Relaxed surfaces of Ni2GeSi (P21/c)

Miller indices refer to the conventional cell with roughly a = 6.8 Å, b = 5.2 Å, c = 6.6 Å, beta = 120.7°. A slab's termination, or an adsorbate's site, needn't be the most stable one. Unless it was free, the lattice is the bulk crystal's, which may come from another functional.

A (100) slab (8 Ge, 16 Ni and 8 Si atoms), relaxed in RPBE:
32
Lattice="5.3372 0 0 0 6.7338 0 0 0 24.8218" pbc="T T F"
Ge 0.961 2.099 7.09
Ge 1.707 5.466 7.09
Ni 5.329 0.088 8.117
Ni 2.677 3.455 8.117
Ni 2.62 0.761 8.353
Ni 0.048 4.128 8.353
Si 4.373 2.12 8.883
Si 3.632 5.487 8.883
Si 0.995 0.766 10.015
Si 1.673 4.133 10.015
Ni 2.689 2.139 10.692
Ni 5.316 5.506 10.692
Ni 0.037 2.722 10.958
Ni 2.632 6.089 10.958
Ge 4.306 0.753 11.924
Ge 3.699 4.12 11.924
Ge 1.638 2.432 12.898
Ge 1.031 5.799 12.898
Ni 2.705 0.464 13.864
Ni 5.301 3.83 13.864
Ni 0.021 1.046 14.13
Ni 2.648 4.413 14.13
Si 3.664 2.419 14.807
Si 4.342 5.786 14.807
Si 1.705 1.065 15.939
Si 0.964 4.432 15.939
Ni 5.289 2.424 16.469
Ni 2.717 5.791 16.469
Ni 2.66 3.097 16.705
Ni 0.008 6.464 16.705
Ge 3.63 1.086 17.732
Ge 4.376 4.453 17.732

A (100) slab with H added as an adsorbate (16 Ge, 1 H, 32 Ni and 16 Si atoms), relaxed in RPBE with the first 32 atoms held:
65
Lattice="5.3372 6.7338 0 -5.3372 6.7338 0 0 0 24.8218" pbc="T T F"
Ge 0.961 2.099 5.84
Ge -3.63 5.466 5.84
Ge 1.707 5.466 5.84
Ge 0.961 8.833 5.84
Ni -0.008 0.088 6.867
Ni -2.66 3.455 6.867
Ni 2.677 3.455 6.867
Ni -0.008 6.822 6.867
Ni 0.048 4.128 7.103
Ni -2.717 7.495 7.103
Ni 2.62 7.495 7.103
Ni 0.048 10.862 7.103
Si -0.964 2.12 7.633
Si -1.705 5.487 7.633
Si 3.632 5.487 7.633
Si -0.964 8.854 7.633
Si 1.673 4.133 8.765
Si -4.342 7.5 8.765
Si 0.995 7.5 8.765
Si 1.673 10.867 8.765
Ni -0.021 5.506 9.442
Ni -2.648 8.873 9.442
Ni 2.689 8.873 9.442
Ni -0.021 12.24 9.442
Ni 0.037 2.722 9.708
Ni -2.705 6.089 9.708
Ni 2.632 6.089 9.708
Ni 0.037 9.455 9.708
Ge -1.638 4.12 10.674
Ge -1.031 7.487 10.674
Ge 4.306 7.487 10.674
Ge -1.638 10.853 10.674
Ge 1.636 2.424 11.644
Ge -4.294 5.805 11.648
Ge 1.036 5.801 11.646
Ge 1.647 9.159 11.648
Ni -0.041 3.824 12.596
Ni -2.626 7.206 12.64
Ni 2.711 7.197 12.63
Ni -0.026 10.565 12.598
Ni 0.018 1.038 12.883
Ni -2.694 4.405 12.89
Ni 2.645 4.41 12.881
Ni 0.032 7.777 12.875
Si -0.993 5.777 13.549
Si -1.66 9.166 13.532
Si -1.666 2.419 13.574
Si 4.347 5.776 13.56
Si 0.948 4.422 14.683
Si -3.621 7.784 14.719
Si 1.685 7.802 14.703
Si 0.953 11.134 14.698
Ni -0.037 2.407 15.237
Ni -2.621 5.765 15.223
Ni 2.707 5.783 15.209
Ni -0.084 9.142 15.275
Ni -2.674 9.825 15.431
Ni 0.006 6.436 15.459
Ni 2.663 9.823 15.477
Ni 0.016 13.176 15.463
Ge -0.963 4.45 16.513
Ge -1.697 7.759 16.471
Ge 3.63 7.798 16.47
Ge -0.975 11.176 16.49
H -2.138 7.821 17.968

A (100) slab with H added as an adsorbate (16 Ge, 1 H, 32 Ni and 16 Si atoms), relaxed in RPBE with the first 32 atoms held:
65
Lattice="5.3372 6.7338 0 -5.3372 6.7338 0 0 0 24.8218" pbc="T T F"
Ge 0.961 2.099 5.84
Ge -3.63 5.466 5.84
Ge 1.707 5.466 5.84
Ge 0.961 8.833 5.84
Ni -0.008 0.088 6.867
Ni -2.66 3.455 6.867
Ni 2.677 3.455 6.867
Ni -0.008 6.822 6.867
Ni 0.048 4.128 7.103
Ni -2.717 7.495 7.103
Ni 2.62 7.495 7.103
Ni 0.048 10.862 7.103
Si -0.964 2.12 7.633
Si -1.705 5.487 7.633
Si 3.632 5.487 7.633
Si -0.964 8.854 7.633
Si 1.673 4.133 8.765
Si -4.342 7.5 8.765
Si 0.995 7.5 8.765
Si 1.673 10.867 8.765
Ni -0.021 5.506 9.442
Ni -2.648 8.873 9.442
Ni 2.689 8.873 9.442
Ni -0.021 12.24 9.442
Ni 0.037 2.722 9.708
Ni -2.705 6.089 9.708
Ni 2.632 6.089 9.708
Ni 0.037 9.455 9.708
Ge -1.638 4.12 10.674
Ge -1.031 7.487 10.674
Ge 4.306 7.487 10.674
Ge -1.638 10.853 10.674
Ge 1.632 2.424 11.642
Ge -4.307 5.793 11.64
Ge 1.037 5.805 11.649
Ge 1.644 9.15 11.652
Ni -0.039 3.833 12.583
Ni -2.627 7.19 12.587
Ni 2.709 7.201 12.641
Ni -0.044 10.547 12.58
Ni 0.026 1.036 12.896
Ni -2.699 4.405 12.878
Ni 2.65 4.394 12.874
Ni 0.026 7.756 12.896
Si 4.346 5.77 13.544
Si -1.655 2.434 13.589
Si -1.021 5.772 13.591
Si -1.668 9.134 13.556
Si 0.967 4.401 14.642
Si 0.961 11.127 14.645
Si -3.612 7.742 14.687
Si 1.717 7.805 14.723
Ni -0.012 2.394 15.244
Ni 2.715 5.775 15.194
Ni -0.054 9.133 15.232
Ni -2.623 5.735 15.313
Ni 0.012 13.161 15.448
Ni 0.028 6.422 15.464
Ni -2.681 9.791 15.452
Ni 2.691 9.842 15.516
H -2.601 4.479 16.476
Ge -1.696 7.768 16.482
Ge 3.668 7.814 16.486
Ge -0.973 11.165 16.457
Ge -0.645 4.369 16.736

A (100) slab with O added as an adsorbate (16 Ge, 32 Ni, 1 O and 16 Si atoms), relaxed in RPBE with the first 32 atoms held:
65
Lattice="5.3372 6.7338 0 -5.3372 6.7338 0 0 0 24.8218" pbc="T T F"
Ge 0.961 2.099 5.84
Ge -3.63 5.466 5.84
Ge 1.707 5.466 5.84
Ge 0.961 8.833 5.84
Ni -0.008 0.088 6.867
Ni -2.66 3.455 6.867
Ni 2.677 3.455 6.867
Ni -0.008 6.822 6.867
Ni 0.048 4.128 7.103
Ni -2.717 7.495 7.103
Ni 2.62 7.495 7.103
Ni 0.048 10.862 7.103
Si -0.964 2.12 7.633
Si -1.705 5.487 7.633
Si 3.632 5.487 7.633
Si -0.964 8.854 7.633
Si 1.673 4.133 8.765
Si -4.342 7.5 8.765
Si 0.995 7.5 8.765
Si 1.673 10.867 8.765
Ni -0.021 5.506 9.442
Ni -2.648 8.873 9.442
Ni 2.689 8.873 9.442
Ni -0.021 12.24 9.442
Ni 0.037 2.722 9.708
Ni -2.705 6.089 9.708
Ni 2.632 6.089 9.708
Ni 0.037 9.455 9.708
Ge -1.638 4.12 10.674
Ge -1.031 7.487 10.674
Ge 4.306 7.487 10.674
Ge -1.638 10.853 10.674
Ge 1.635 2.432 11.638
Ge -4.33 5.784 11.652
Ge 1.053 5.796 11.652
Ge 1.649 9.166 11.656
Ni -0.038 3.824 12.599
Ni -2.632 7.18 12.557
Ni 2.731 7.201 12.623
Ni -0.039 10.557 12.628
Ni 0.012 1.044 12.876
Ni -2.694 4.398 12.878
Ni 2.651 4.403 12.905
Ni 0.031 7.764 12.868
Si -0.999 5.776 13.544
Si -1.672 9.132 13.536
Si -1.654 2.429 13.611
Si 4.336 5.784 13.635
Si -3.644 7.763 14.599
Si 0.948 4.394 14.691
Si 1.715 7.765 14.668
Si 0.961 11.154 14.697
Ni -2.62 5.776 15.203
Ni -0.051 9.128 15.197
Ni -0.044 2.407 15.327
Ni 2.685 5.759 15.323
Ni 0.003 6.435 15.446
Ni -2.699 9.782 15.428
Ni 2.635 9.787 15.504
Ni 0.022 13.127 15.552
Ge -1.728 7.782 16.442
Ge -0.999 4.453 16.48
Ge -0.999 11.097 16.469
O -0.197 1.092 16.854
Ge 3.292 7.772 16.903

A (100) slab with O added as an adsorbate (16 Ge, 32 Ni, 1 O and 16 Si atoms), relaxed in RPBE with the first 32 atoms held:
65
Lattice="5.3372 6.7338 0 -5.3372 6.7338 0 0 0 24.8218" pbc="T T F"
Ge 0.961 2.099 5.84
Ge -3.63 5.466 5.84
Ge 1.707 5.466 5.84
Ge 0.961 8.833 5.84
Ni -0.008 0.088 6.867
Ni -2.66 3.455 6.867
Ni 2.677 3.455 6.867
Ni -0.008 6.822 6.867
Ni 0.048 4.128 7.103
Ni -2.717 7.495 7.103
Ni 2.62 7.495 7.103
Ni 0.048 10.862 7.103
Si -0.964 2.12 7.633
Si -1.705 5.487 7.633
Si 3.632 5.487 7.633
Si -0.964 8.854 7.633
Si 1.673 4.133 8.765
Si -4.342 7.5 8.765
Si 0.995 7.5 8.765
Si 1.673 10.867 8.765
Ni -0.021 5.506 9.442
Ni -2.648 8.873 9.442
Ni 2.689 8.873 9.442
Ni -0.021 12.24 9.442
Ni 0.037 2.722 9.708
Ni -2.705 6.089 9.708
Ni 2.632 6.089 9.708
Ni 0.037 9.455 9.708
Ge -1.638 4.12 10.674
Ge -1.031 7.487 10.674
Ge 4.306 7.487 10.674
Ge -1.638 10.853 10.674
Ge -4.312 5.804 11.642
Ge 1.648 9.161 11.638
Ge 1.61 2.442 11.654
Ge 1.016 5.761 11.662
Ni -2.623 7.183 12.576
Ni 2.684 7.189 12.617
Ni -0.038 10.565 12.575
Ni -0.025 3.829 12.75
Ni -0.006 1.058 12.885
Ni -2.681 4.42 12.867
Ni 2.645 4.401 12.869
Ni 0.033 7.77 12.855
Si 4.327 5.781 13.532
Si -1.664 9.136 13.489
Si -1.72 2.417 13.568
Si -0.972 5.782 13.584
Si -3.622 7.803 14.639
Si 0.933 11.182 14.64
Si 1.665 7.794 14.693
Si 0.871 4.549 14.978
Ni -2.662 5.804 15.142
Ni -0.055 2.353 15.153
Ni 2.733 5.815 15.215
Ni -0.071 9.195 15.177
Ni -2.658 9.867 15.326
Ni 0.004 13.201 15.422
Ni -0.11 6.605 15.472
Ni 2.581 9.833 15.468
Ge 3.617 7.831 16.441
O 0.27 3.838 16.466
Ge -1.777 7.925 16.536
Ge -0.954 11.17 16.459
Ge -1.441 4.686 16.867

A (100) slab with O added as an adsorbate (16 Ge, 32 Ni, 1 O and 16 Si atoms), relaxed in RPBE with the first 32 atoms held:
65
Lattice="5.3372 6.7338 0 -5.3372 6.7338 0 0 0 24.8218" pbc="T T F"
Ge 0.961 2.099 5.84
Ge -3.63 5.466 5.84
Ge 1.707 5.466 5.84
Ge 0.961 8.833 5.84
Ni -0.008 0.088 6.867
Ni -2.66 3.455 6.867
Ni 2.677 3.455 6.867
Ni -0.008 6.822 6.867
Ni 0.048 4.128 7.103
Ni -2.717 7.495 7.103
Ni 2.62 7.495 7.103
Ni 0.048 10.862 7.103
Si -0.964 2.12 7.633
Si -1.705 5.487 7.633
Si 3.632 5.487 7.633
Si -0.964 8.854 7.633
Si 1.673 4.133 8.765
Si -4.342 7.5 8.765
Si 0.995 7.5 8.765
Si 1.673 10.867 8.765
Ni -0.021 5.506 9.442
Ni -2.648 8.873 9.442
Ni 2.689 8.873 9.442
Ni -0.021 12.24 9.442
Ni 0.037 2.722 9.708
Ni -2.705 6.089 9.708
Ni 2.632 6.089 9.708
Ni 0.037 9.455 9.708
Ge -1.638 4.12 10.674
Ge -1.031 7.487 10.674
Ge 4.306 7.487 10.674
Ge -1.638 10.853 10.674
Ge 1.022 5.792 11.648
Ge 1.636 9.155 11.647
Ge 1.642 2.425 11.651
Ge -4.297 5.796 11.651
Ni -0.039 3.818 12.614
Ni -2.618 7.196 12.624
Ni 2.703 7.189 12.612
Ni -0.032 10.56 12.611
Ni 0.022 1.033 12.875
Ni -2.69 4.397 12.882
Ni 2.651 4.415 12.868
Ni 0.02 7.769 12.88
Si -1.676 2.403 13.559
Si -1 5.77 13.57
Si 4.348 5.779 13.557
Si -1.676 9.157 13.553
Si 0.97 4.417 14.685
Si -3.612 7.773 14.7
Si 1.68 7.79 14.686
Si 0.974 11.143 14.694
Ni -0.04 2.397 15.204
Ni 2.716 5.784 15.211
Ni -0.073 9.149 15.245
Ni -2.615 5.762 15.253
Ni -2.688 9.799 15.448
Ni 0.012 6.424 15.473
Ni 2.66 9.803 15.466
Ni 0.02 13.179 15.459
Ge -0.97 11.155 16.447
Ge -0.95 4.409 16.475
Ge 3.634 7.794 16.459
Ge -1.614 7.76 16.618
O -2.162 8.051 18.184

A (100) slab (16 Ge, 32 Ni and 16 Si atoms), relaxed in RPBE with the first 32 atoms held:
64
Lattice="5.3372 6.7338 0 -5.3372 6.7338 0 0 0 24.8218" pbc="T T F"
Ge 0.961 2.099 5.84
Ge -3.63 5.466 5.84
Ge 1.707 5.466 5.84
Ge 0.961 8.833 5.84
Ni -0.008 0.088 6.867
Ni -2.66 3.455 6.867
Ni 2.677 3.455 6.867
Ni -0.008 6.822 6.867
Ni 0.048 4.128 7.103
Ni -2.717 7.495 7.103
Ni 2.62 7.495 7.103
Ni 0.048 10.862 7.103
Si -0.964 2.12 7.633
Si -1.705 5.487 7.633
Si 3.632 5.487 7.633
Si -0.964 8.854 7.633
Si 1.673 4.133 8.765
Si -4.342 7.5 8.765
Si 0.995 7.5 8.765
Si 1.673 10.867 8.765
Ni -0.021 5.506 9.442
Ni -2.648 8.873 9.442
Ni 2.689 8.873 9.442
Ni -0.021 12.24 9.442
Ni 0.037 2.722 9.708
Ni -2.705 6.089 9.708
Ni 2.632 6.089 9.708
Ni 0.037 9.455 9.708
Ge -1.638 4.12 10.674
Ge -1.031 7.487 10.674
Ge 4.306 7.487 10.674
Ge -1.638 10.853 10.674
Ge 1.636 2.41 11.647
Ge -4.308 5.778 11.647
Ge 1.029 5.776 11.647
Ge 1.636 9.145 11.647
Ni -0.04 3.804 12.615
Ni -2.633 7.175 12.618
Ni 2.703 7.174 12.613
Ni -0.04 10.541 12.611
Ni 0.021 1.019 12.876
Ni -2.693 4.383 12.883
Ni 2.643 4.387 12.882
Ni 0.021 7.753 12.883
Si -0.998 5.759 13.549
Si -1.675 2.387 13.558
Si 4.34 5.761 13.554
Si -1.676 9.127 13.555
Si 0.959 4.404 14.69
Si -3.635 7.772 14.699
Si 1.706 7.77 14.696
Si 0.957 11.139 14.689
Ni -0.053 2.397 15.219
Ni -2.624 5.762 15.206
Ni 2.713 5.76 15.212
Ni -0.05 9.128 15.213
Ni 0.005 6.435 15.45
Ni -2.68 9.802 15.455
Ni 2.654 9.805 15.451
Ni 0.002 13.17 15.458
Ge -0.971 4.428 16.479
Ge -1.704 7.792 16.482
Ge 3.631 7.796 16.497
Ge -0.972 11.161 16.483
